Relaxed crystal structures

Li7Tl (Fm-3m), relaxed in r2SCAN:
{"group": "Fm-3m", "cell": {"a": 8.512}, "sites": [["Li", "4a", 0, 0, 0], ["Li", "24d", 0, 0.25, 0.25], ["Tl", "4b", 0.5, 0.5, 0.5]]}

LiTl (Pm-3m), relaxed in r2SCAN:
{"group": "Pm-3m", "cell": {"a": 3.446}, "sites": [["Li", "1a", 0, 0, 0], ["Tl", "1b", 0.5, 0.5, 0.5]]}

Li3Tl (Fm-3m), relaxed in r2SCAN:
{"group": "Fm-3m", "cell": {"a": 6.64}, "sites": [["Tl", "4a", 0, 0, 0], ["Li", "4b", 0.5, 0.5, 0.5], ["Li", "8c", 0.25, 0.25, 0.25]]}

Li2MgTl (Fm-3m), relaxed in r2SCAN:
{"group": "Fm-3m", "cell": {"a": 6.705}, "sites": [["Tl", "4a", 0, 0, 0], ["Mg", "4b", 0.5, 0.5, 0.5], ["Li", "8c", 0.25, 0.25, 0.25]]}

Li2MgTl (F-43m), relaxed in r2SCAN:
{"group": "F-43m", "cell": {"a": 6.792}, "sites": [["Tl", "4a", 0, 0, 0], ["Li", "4b", 0.5, 0.5, 0.5], ["Mg", "4c", 0.25, 0.25, 0.25], ["Li", "4d", 0.75, 0.75, 0.75]]}

Li2TlSn (Fm-3m), relaxed in r2SCAN:
{"group": "Fm-3m", "cell": {"a": 6.881}, "sites": [["Tl", "4a", 0, 0, 0], ["Sn", "4b", 0.5, 0.5, 0.5], ["Li", "8c", 0.25, 0.25, 0.25]]}

Li5TlB4 (Pmm2), relaxed in r2SCAN:
{"group": "Pmm2", "cell": {"a": 3.015, "b": 8.405, "c": 5.183}, "sites": [["B", "1a", 0, 0, 0.3333], ["B", "1a", 0, 0, 0.6694], ["B", "1c", 0.5, 0, 0.1695], ["B", "1c", 0.5, 0, 0.8334], ["Li", "2g", 0, 0.1747, 0.0053], ["Li", "2h", 0.5, 0.1768, 0.4972], ["Tl", "1b", 0, 0.5, 0.318], ["Li", "1d", 0.5, 0.5, 0.8198]]}

Li5TlB4 (P-3m1), relaxed in r2SCAN:
{"group": "P-3m1", "cell": {"a": 3.063, "c": 16.919}, "sites": [["Li", "1a", 0, 0, 0], ["Li", "2d", "1/3", "2/3", 0.165], ["B", "2c", 0, 0, 0.25], ["B", "2d", "1/3", "2/3", 0.7501], ["Li", "2d", "1/3", "2/3", 0.3349], ["Tl", "1b", 0, 0, 0.5]]}

Li2ScTl (Fm-3m), relaxed in r2SCAN:
{"group": "Fm-3m", "cell": {"a": 6.579}, "sites": [["Tl", "4a", 0, 0, 0], ["Sc", "4b", 0.5, 0.5, 0.5], ["Li", "8c", 0.25, 0.25, 0.25]]}

Li2ZrTl (Fm-3m), relaxed in r2SCAN:
{"group": "Fm-3m", "cell": {"a": 6.561}, "sites": [["Tl", "4a", 0, 0, 0], ["Zr", "4b", 0.5, 0.5, 0.5], ["Li", "8c", 0.25, 0.25, 0.25]]}

Li4Tl3Pb (Im-3m), relaxed in r2SCAN:
{"group": "Im-3m", "cell": {"a": 6.944}, "sites": [["Pb", "2a", 0, 0, 0], ["Tl", "6b", 0, 0.5, 0.5], ["Li", "8c", 0.25, 0.25, 0.25]]}

Li2TlIn (Fm-3m), relaxed in r2SCAN:
{"group": "Fm-3m", "cell": {"a": 6.819}, "sites": [["Tl", "4a", 0, 0, 0], ["In", "4b", 0.5, 0.5, 0.5], ["Li", "8c", 0.25, 0.25, 0.25]]}

Li6TlGe (P4/mmm), relaxed in r2SCAN:
{"group": "P4/mmm", "cell": {"a": 4.462, "c": 6.647}, "sites": [["Tl", "1a", 0, 0, 0], ["Ge", "1d", 0.5, 0.5, 0.5], ["Li", "1c", 0.5, 0.5, 0], ["Li", "1b", 0, 0, 0.5], ["Li", "4i", 0, 0.5, 0.2779]]}

Li5Tl2 (R-3m), relaxed in PBEsol:
{"group": "R-3m", "cell": {"a": 4.648, "c": 20.292}, "sites": [["Tl", "6c", 0, 0, 0.0746], ["Li", "6c", 0, 0, 0.2122], ["Li", "6c", 0, 0, 0.3535], ["Li", "3b", 0, 0, 0.5]]}

Li6TlSi (P4/mmm), relaxed in r2SCAN:
{"group": "P4/mmm", "cell": {"a": 4.442, "c": 6.633}, "sites": [["Tl", "1a", 0, 0, 0], ["Si", "1d", 0.5, 0.5, 0.5], ["Li", "1c", 0.5, 0.5, 0], ["Li", "1b", 0, 0, 0.5], ["Li", "4i", 0, 0.5, 0.2796]]}
